Relaxed structures: amorphous Bi70Pb21Te9 oxide

A learned potential made each cell by melting and quenching, and DFT then relaxed it at 0 K.

A cell of the glass, with its volume free (Bi28O58Pb8Te4), relaxed in r2SCAN+rVV10:
98
Lattice="12.3692 0 0 0 12.3692 0 0 0 12.3692" pbc="T T T"
O 9.586 5.227 0.034
O 6.545 4.17 0.051
O 1.471 6.602 0.135
O 10.868 2.746 0.164
O 1.239 2.351 0.3
O 2.609 9.826 0.34
O 7.757 9.789 0.268
O 10.926 9.804 0.521
O 8.952 12.314 0.647
O 6.851 1.484 0.836
O 11.162 7.226 0.841
Bi 11.449 5.129 1.209
Bi 0.677 8.308 1.161
Bi 5.246 2.792 1.325
Bi 7.772 5.635 1.407
O 5.671 11.065 1.361
Bi 3.501 6.067 1.698
O 11.158 0.468 1.918
Pb 9.335 1.821 1.907
Bi 6.657 9.041 1.887
O 1.233 11.766 1.879
O 8.577 7.691 2.051
O 5.633 6.068 2.344
O 3.147 8.046 2.512
Bi 3.085 10.408 2.503
O 3.942 1.103 2.553
O 0.558 6.828 2.869
Te 0.409 0.664 2.966
O 10.224 5.414 2.972
Bi 9.95 10.951 3.026
O 6.285 2.647 3.328
O 7.808 10.19 3.26
Bi 10.407 7.466 3.442
Pb 6.363 12.227 3.574
O 8.894 0.375 3.668
O 1.343 9.613 3.736
O 3.513 5.793 4.178
O 11.865 11.96 4.223
Te 3.447 1.617 4.304
O 4.749 10.127 4.301
Bi 7.595 3.828 4.407
Bi 1.871 7.519 4.389
O 2.106 0.277 4.45
Bi 5.361 6.668 4.483
O 9.907 10.507 5.196
O 4.652 0.681 5.331
O 9.386 7.299 5.326
O 6.099 4.913 5.441
O 12.207 8.139 5.487
Pb 8.022 9.307 5.51
Bi 0.416 10.222 5.632
Bi 9.264 0.38 5.853
O 8.137 2.384 5.87
O 7.348 11.75 6.061
Bi 4.237 10.756 6.208
O 2.431 9.592 6.356
O 4.77 7.229 6.905
Pb 10.894 7.203 7.052
O 5.754 9.612 7.487
O 5.679 2.714 7.562
Bi 4.653 4.669 7.625
Te 6.38 7.669 7.868
O 8.684 10.024 7.905
Bi 2.542 7.621 8.046
O 8.561 0.758 8.096
Bi 7.714 2.749 8.063
O 11.595 9.094 8.181
Bi 7.133 11.384 8.21
O 6.424 5.617 8.313
Bi 10.601 10.954 8.598
Pb 1.859 11.674 9.031
O 3.716 6.34 9.263
O 1.02 6.617 9.333
O 2.558 9.141 9.538
Bi 4.57 1.809 9.594
O 4.223 3.865 9.66
O 5.993 7.984 9.683
O 6.702 1.899 9.944
O 12.359 11.112 10.103
Pb 10.2 5.129 10.208
O 10.366 7.236 10.174
O 1.938 1.212 10.282
Pb 12.33 8.436 10.293
O 9.608 10.799 10.463
O 3.643 11.489 10.542
Bi 2.251 5.483 10.756
Bi 5.805 5.981 10.824
O 0.008 4.316 10.895
Bi 3.966 9.468 11.135
Te 12.29 2.441 11.34
Pb 7.989 2.7 11.545
O 4.402 1.776 11.81
Bi 10.929 11.658 11.944
O 4.116 6.598 12.007
Bi 2.701 0.518 12.149
Bi 9.39 8.248 12.127
O 7.201 6.967 12.238
Bi 7.008 11.78 12.197

A cell of the glass, with its volume free (Bi28O57Pb9Te3), relaxed in r2SCAN+rVV10:
97
Lattice="12.2022 0 0 0 12.2022 0 0 0 12.2022" pbc="T T T"
O 1.135 2.589 0.298
O 4.699 1.433 0.48
Te 4.142 8.241 0.604
O 0.07 10.872 0.671
Bi 9.284 0.544 0.829
Bi 5.988 11.904 0.757
Bi 7.796 8.73 0.949
Bi 11.296 3.165 0.978
Pb 3.026 2.933 1.374
O 9.138 2.622 1.559
O 8.929 7.134 1.735
O 5.972 8.033 1.826
Bi 2.587 11.361 1.781
O 3.288 8.962 2.101
O 7.414 0.152 2.429
Pb 7.592 5.099 2.629
O 11.671 8.541 2.623
O 2.33 1.149 2.697
O 4.568 11.616 2.681
O 11.456 2.004 2.787
Pb 11.359 10.924 2.917
O 4.153 5.922 3.254
O 1.507 10.596 3.439
Bi 9.961 7.618 3.556
O 9.174 9.577 3.572
O 9.584 4.561 3.685
Pb 1.395 8.335 3.734
Bi 9.223 2.479 3.789
Bi 4.543 1.233 3.948
Bi 7.192 10.861 3.91
Pb 5.306 7.715 4.061
O 6.971 3.31 4.22
Te 2.715 5.162 4.207
Bi 0.703 2 4.429
O 7.085 6.445 4.422
O 3.534 3.563 4.694
O 8.584 11.891 5.073
O 5.893 0.002 5.169
O 0.046 0.111 5.167
O 2.979 0.715 5.317
O 11.839 6.749 5.422
O 10.839 2.479 5.549
O 0.09 9.362 5.55
Bi 5.867 4.336 5.696
O 2.958 6.067 5.815
Bi 1.718 11.188 5.922
Bi 10.816 4.616 6.277
Bi 9.791 10.523 6.299
Bi 7.303 1.2 6.467
O 0.633 3.925 6.455
O 5.468 2.41 6.559
Bi 8.098 7.053 6.637
O 7.995 9.357 6.746
Te 12.175 7.896 6.872
O 7.676 4.544 7.014
Bi 5.744 9.955 7.068
O 6.097 7.314 7.188
Bi 3.553 1.182 7.504
O 10.485 8.446 7.456
O 1.437 0.388 7.571
Pb 11.392 1.419 7.612
Bi 1.944 4.993 7.801
O 3.9 11.062 7.799
O 6.718 11.78 7.757
O 9.747 11.971 7.9
O 11.788 6.085 7.989
O 2.736 3.104 8.366
O 10.225 3.781 8.351
O 7.712 1.914 8.804
O 8.549 6.707 8.823
Bi 8.239 4.013 8.965
O 5.571 9.333 9.124
Pb 5.8 7.043 9.447
Pb 2.16 8.365 9.422
Bi 7.991 12.128 9.622
O 3.438 6.456 9.663
Bi 9.042 8.577 9.764
O 0.959 4.459 9.941
O 3.434 0.918 9.951
Bi 11.252 5.676 9.982
Bi 4.108 10.836 9.963
Bi 1.619 2.373 10.249
O 0.192 9.701 10.281
O 5.772 12.056 10.447
O 0.718 6.966 10.527
Bi 5.094 2.061 10.674
Bi 11.806 11.684 10.95
O 10.432 7.646 10.99
O 3.335 3.338 11.159
O 7.524 8.003 11.214
O 9.801 11.17 11.203
Pb 2.452 5.595 11.413
O 2.471 8.631 11.732
O 7.626 0.903 11.814
O 10.791 1.619 11.832
Bi 0.068 8.537 12.04
O 4.941 9.785 12.116

A cell of the glass, with its volume free (Bi28O58Pb8Te4), relaxed in r2SCAN+rVV10:
98
Lattice="12.4992 0 0 0 12.4992 0 0 0 12.4992" pbc="T T T"
Bi 12.174 7.276 0.212
O 3.074 1.282 0.317
O 11.776 11.819 0.366
O 3.583 10.495 0.617
Bi 5.345 1.147 0.871
O 1.757 8.371 1.097
O 0.598 5.649 1.173
Bi 11.192 1.154 1.325
O 6.802 12.11 1.266
O 0.668 1.898 1.479
Bi 2.599 6.24 1.922
O 11.176 7.961 1.9
O 9.397 11.354 1.897
Pb 2.012 12.48 2.085
O 4.39 0.036 2.465
Bi 5.246 10.513 2.509
Bi 8.026 0.176 2.942
O 2.542 4.47 3.204
O 11.905 0.083 3.282
Bi 10.922 10.718 3.295
Bi 6.201 6.545 3.419
Pb 0.739 3.21 3.482
O 1.373 7.006 3.501
Bi 11.743 6.695 3.613
O 4.126 6.789 3.686
O 2.029 1.418 3.831
O 6.332 8.563 3.85
O 6.789 11.318 3.965
Bi 1.447 9.374 4.089
O 3.794 10.015 4.147
Pb 9.41 3.645 4.194
O 9.482 11.643 4.56
O 7.44 2.853 4.671
O 11.914 8.475 4.72
O 4.728 3.973 4.985
Pb 8.02 9.743 5.085
Bi 3.023 5.251 5.193
Bi 3.626 1.849 5.355
O 6.586 6.103 5.404
Bi 0.259 0.622 5.485
O 0.819 10.998 5.507
O 10.707 2.47 5.623
Bi 4.384 8.592 5.639
O 2.108 3.326 5.752
O 2.145 8.383 5.809
O 11.985 5.808 5.88
O 9.208 4.737 6.09
Bi 6.55 4.067 6.158
Bi 9.332 0.645 6.483
O 6.213 10.081 6.488
O 2.218 0.639 6.726
Te 5.227 11.73 6.743
Bi 0.275 7.496 6.974
Bi 11.002 4.261 7.051
O 3.821 10.214 7.086
O 11.302 12.477 7.076
O 6.864 0.137 7.293
O 8.926 10.978 7.326
O 4.628 2.492 7.445
Pb 1.852 11.131 7.59
O 1.681 6.064 7.706
Bi 7.295 7.906 7.74
Pb 10.907 10.257 7.978
O 9.442 8.178 8.124
Pb 2.362 3.125 8.395
O 9.001 1.088 8.649
O 5.066 7.543 8.599
O 4.749 12.03 8.578
O 7.15 5.953 8.725
O 9.908 5.295 8.84
Bi 5.635 1.694 9.129
Bi 7.908 11.562 9.102
O 12.129 7.237 9.216
Te 8.146 4.278 9.318
O 7.029 9.411 9.306
O 3.535 4.97 9.473
Pb 4.79 9.528 9.575
Bi 1.675 6.16 9.803
O 6.226 3.827 9.904
Bi 10.123 7.114 9.879
O 10.143 11.253 9.897
Bi 10.565 1.229 10.122
O 3.679 1.977 10.063
O 0.786 4.285 10.065
Bi 5.316 5.919 10.103
O 9.313 3.004 10.543
O 1.263 1.411 10.864
O 8.267 5.262 10.966
Te 3.028 0.494 11.075
O 5.037 0.251 11.468
O 3.869 7.974 11.698
O 9.462 0.524 11.855
O 10.881 5.759 11.856
Bi 1.051 3.213 12.014
O 11.449 2.76 12.103
Te 2.603 9.264 12.154
Bi 9.943 11.005 12.17
Bi 9.653 4.154 12.312

A cell of the glass, with its volume free (Bi28O57Pb9Te3), relaxed in r2SCAN+rVV10:
97
Lattice="12.1217 0 0 0 12.1217 0 0 0 12.1217" pbc="T T T"
O 9.253 3.687 0.117
Bi 3.467 10.075 0.15
Bi 1.352 3.362 0.386
Pb 4.879 6.965 0.409
Pb 7.03 3.011 0.594
O 10.971 6.558 0.644
O 6.914 7.968 0.634
Bi 8.768 6.583 0.665
Pb 0.208 11.461 0.677
O 7.355 10.572 0.75
Bi 8.855 12.085 0.997
O 11.494 9.351 1.111
O 11.755 2.636 1.544
O 4.247 8.739 1.64
O 2.196 11.319 1.769
O 7.42 1.245 1.951
O 2.646 2.619 1.983
Bi 3.836 0.903 2.175
O 8.995 7.903 2.342
Pb 10.229 4.259 2.465
O 3.233 6.214 2.541
O 7.911 3.864 2.598
Bi 7.351 9.213 2.571
Pb 11.476 7.89 2.817
O 8.796 10.861 2.889
O 11.779 12.044 2.918
O 1.593 8.807 3.032
Bi 5.109 4.74 3.203
O 5.283 2.18 3.523
Bi 0.272 1.886 3.565
Bi 3.494 8 3.63
Pb 1.673 5.004 3.696
O 5.696 6.69 3.831
Bi 7.413 2.274 3.96
Bi 1.252 10.713 3.97
O 3.041 0.691 4.145
O 10.483 2.748 4.148
O 11.415 9.705 4.32
O 3.596 4.336 4.691
Bi 9.929 11.108 4.686
O 6.459 4.126 4.956
O 2.035 6.741 5.034
Pb 7.57 6.136 5.096
O 11.544 5.46 5.194
O 8.586 9.558 5.337
Bi 4.042 2.108 5.456
O 0.076 0.546 5.692
O 5.996 1.168 6.132
O 1.154 3.095 6.268
Bi 10.766 3.946 6.373
Bi 0.416 7.01 6.438
O 1.387 9.762 6.455
Bi 4.037 5.871 6.706
O 6.236 6.686 6.801
Bi 6.847 11.393 6.875
O 8.909 4.977 7.007
O 2.611 0.752 7.072
Te 0.879 1.449 7.12
Pb 9.364 8.545 7.064
Bi 3.674 10.411 7.082
O 10.761 10.29 7.269
Pb 6.893 2.914 7.431
O 4.164 8.389 7.515
O 4.729 4.001 7.734
O 1.951 6.164 7.703
O 11.482 5.378 7.977
Te 0.543 10.355 8.032
O 7.911 0.573 8.188
O 5.338 11.134 8.335
O 8.253 10.025 8.376
Bi 5.968 7.634 8.657
O 0.283 8.673 8.786
O 2.487 10.399 8.83
Bi 9.197 5.528 9.036
Bi 9.619 11.581 8.952
O 4.333 6.293 9.078
Bi 1.077 4.782 9.204
O 5.686 2.12 9.33
O 9.263 3.346 9.415
O 7.092 5.738 9.452
Bi 2.563 7.991 9.643
Bi 5.104 4.334 9.839
Bi 3.075 1.417 10.115
Bi 6.309 0.382 10.294
O 3.108 3.528 10.426
O 1.19 6.383 10.552
O 11.649 3.785 10.801
Te 10.147 2.659 10.946
O 4.454 8.479 10.936
O 9.23 10.844 10.916
Bi 7.602 9.381 11.029
O 9.191 7.95 11.172
O 7.954 1.338 11.394
O 4.544 0.842 11.534
Bi 11.628 8.115 11.465
O 1.745 9.106 11.525
O 1.505 1.476 11.559

A cell of the glass, with its volume free (Bi28O58Pb8Te4), relaxed in r2SCAN+rVV10:
98
Lattice="12.3158 0 0 0 12.3158 0 0 0 12.3158" pbc="T T T"
O 5.476 2.922 0.072
O 1.456 11.537 0.417
O 6.438 9.426 0.46
O 9.946 3.506 0.58
Pb 6.981 7.168 0.753
Bi 2.35 7.408 0.796
O 6.034 12.156 0.939
Bi 3.505 11.164 1.029
Te 7.411 10.916 1.117
O 10.35 0.795 1.181
O 3.269 1.348 1.279
Bi 1.74 2.761 1.616
O 7.567 2.587 1.814
O 2.838 9.21 1.783
Bi 5.309 1.982 1.945
Bi 11.93 11.702 2.061
O 0.419 1.257 2.625
Pb 9.755 2.496 2.594
O 7.676 7.615 2.897
O 7.169 10.52 2.936
O 4.134 3.734 2.963
Bi 5.905 8.587 3.613
O 4.047 11.056 3.648
O 10.419 11.55 3.668
O 1.127 11.301 3.771
Bi 2.387 9.71 4.19
Bi 10.062 9.246 4.258
Te 4.661 4.479 4.633
O 12.137 8.79 4.712
Bi 5.733 11.801 4.658
O 11.407 2.101 4.85
O 11.321 4.845 4.847
Bi 1.103 0.997 4.934
O 3.364 5.777 4.869
Bi 8.02 6.167 4.945
O 6.088 7.039 5.125
O 6.172 9.848 5.345
Pb 9.944 0.269 5.521
Bi 0.53 6.578 5.694
O 8.999 7.838 5.674
O 3.992 3.19 5.826
O 10.123 10.276 6.114
Te 11.399 3.569 6.214
O 2.556 10.171 6.283
O 12.059 12.274 6.33
O 4.97 0.031 6.547
O 0.842 2.84 6.532
Bi 4.292 7.564 6.748
Bi 12.172 9.905 6.788
O 7.888 5.433 6.996
O 2.362 0.786 7.145
O 11.722 7.706 7.149
O 2.142 6.855 7.157
O 12.24 5.102 7.3
Pb 7.681 9.449 7.418
O 4.764 5.636 7.602
Bi 5.581 2.185 7.668
Bi 2.707 4.354 7.706
Bi 3.522 11.391 7.791
O 6.082 7.958 8.012
Bi 10.236 6.382 8.132
Bi 0.722 1.27 8.347
O 7.657 0.593 8.505
Bi 6.678 5.938 8.636
O 11.146 10.028 8.847
O 4.119 3.157 8.856
O 8.818 7.943 8.911
O 3.445 8.507 8.916
O 6.837 3.535 8.989
Bi 8.8 2.903 9.079
O 5.982 10.545 9.095
Bi 1.491 7.538 9.204
Bi 10.167 11.837 9.198
O 5.125 0.777 9.289
O 1.597 2.966 9.323
O 1.937 0.028 9.689
O 2.411 5.65 9.7
Te 6.737 12.074 9.925
O 9.449 4.727 10.009
O 11.204 7.025 9.964
O 8.549 10.816 10.07
Bi 4.873 8.934 10.441
Bi 9.901 8.748 10.525
Pb 3.405 1.736 10.688
Pb 0.803 4.337 10.848
Bi 1.13 10.697 10.852
O 8.344 1.984 10.978
O 11.386 11.912 10.963
Pb 4.291 5.061 11.093
O 3.58 10.447 11.215
O 1.356 8.199 11.49
Bi 10.878 1.767 11.732
Pb 10.414 5.699 11.859
O 8.792 7.347 11.883
O 4.147 7.226 12.027
O 0.613 2.306 12.184
O 2.58 4.205 12.165
Bi 7.61 3.543 12.256

A cell of the glass, with its volume free (Bi28O58Pb8Te4), relaxed in r2SCAN+rVV10:
98
Lattice="12.3647 0 0 0 12.3647 0 0 0 12.3647" pbc="T T T"
O 2.264 6.624 -0.001
O 6.058 7.415 0.077
Bi 10.669 7.553 0.108
Pb 0.457 10.929 0.189
O 11.588 0.779 0.481
O 6.277 11.806 0.517
O 3.824 10.348 0.93
Bi 7.115 5.925 1.041
Pb 4.084 8.008 1.147
Bi 0.889 5.056 1.211
O 5.378 4.877 1.63
O 11.513 6.326 1.602
O 10.12 8.62 1.912
Bi 5.033 11.358 2.287
O 9.19 0.733 2.583
O 6.267 9.762 2.741
O 1.95 5.932 2.819
Bi 9.365 10.761 2.833
Bi 11.321 1.381 2.885
O 0.29 3.663 2.984
O 11.413 11.454 2.954
O 6.692 6.853 3.156
Bi 11.25 7.808 3.542
Te 1.244 10.866 3.453
Bi 4.797 5.478 3.615
O 1.385 0.36 3.712
O 3.349 3.757 3.806
O 3.191 10.602 3.822
O 9.536 2.951 4.092
Bi 8.285 5.173 4.075
Bi 8.046 1.312 4.308
Bi 1.455 4.557 4.423
Bi 6.57 8.563 4.549
O 10.065 9.44 4.482
O 6.228 4.024 4.555
O 9.908 6.597 4.554
Bi 3.713 1.802 4.716
O 8.703 11.661 4.833
O 4.557 8.178 4.933
O 11.196 1.077 5.076
O 0.741 10.466 5.203
O 1.864 2.463 5.525
O 7.082 6.256 5.747
Bi 3.58 9.966 5.859
Bi 10.399 2.955 6.047
O 5.621 10.581 5.978
Bi 10.445 10.986 5.964
Pb 0.884 0.564 6.138
O 8.917 4.622 6.119
O 3.244 12.313 6.199
O 8.696 1.793 6.436
O 4.533 2.529 6.589
Bi 6.395 4.338 6.749
O 4.451 5.379 6.887
Bi 8.892 6.674 6.971
O 9.158 9.92 7.451
Pb 2.932 3.787 7.675
O 6.271 8.111 7.847
Bi 4.537 0.489 7.883
O 10.896 5.65 7.907
Bi 4.234 7.182 8.014
Bi 6.459 10.175 7.993
Pb 8.072 0.76 8.438
O 11.736 9.908 8.371
O 10.198 12.185 8.438
O 7.862 5.541 8.49
O 4.353 10.627 8.562
O 2.697 1.106 8.829
Te 11.675 7.062 8.861
Te 10.084 10.367 9.15
Bi 0.751 11.73 9.221
O 10.087 7.86 9.409
O 2.6 6.151 9.509
O 4.143 3.442 9.649
O 5.25 6.268 9.57
O 8.131 2.57 9.693
Pb 0.379 3.922 9.942
Bi 8.939 4.477 10.038
Pb 7.046 7.338 10.236
O 5.199 0.883 10.265
O 0.32 1.316 10.253
O 11.97 6.181 10.54
O 6.373 9.888 10.473
O 1.924 10.852 10.744
O 11.495 11.313 10.67
Bi 3.259 1.843 10.769
Bi 1.758 7.895 10.781
O 8.158 12.319 10.832
Bi 3.863 5.2 11.013
Bi 4.249 10.676 10.968
Te 10.976 1.297 11.171
O 3.765 8.576 11.164
O 7.399 5.037 11.342
O 11.145 3.206 11.406
O 2.059 3.792 11.354
Pb 6.84 1.645 11.58
Bi 7.702 10.613 11.93
O 0.012 8.701 12.224
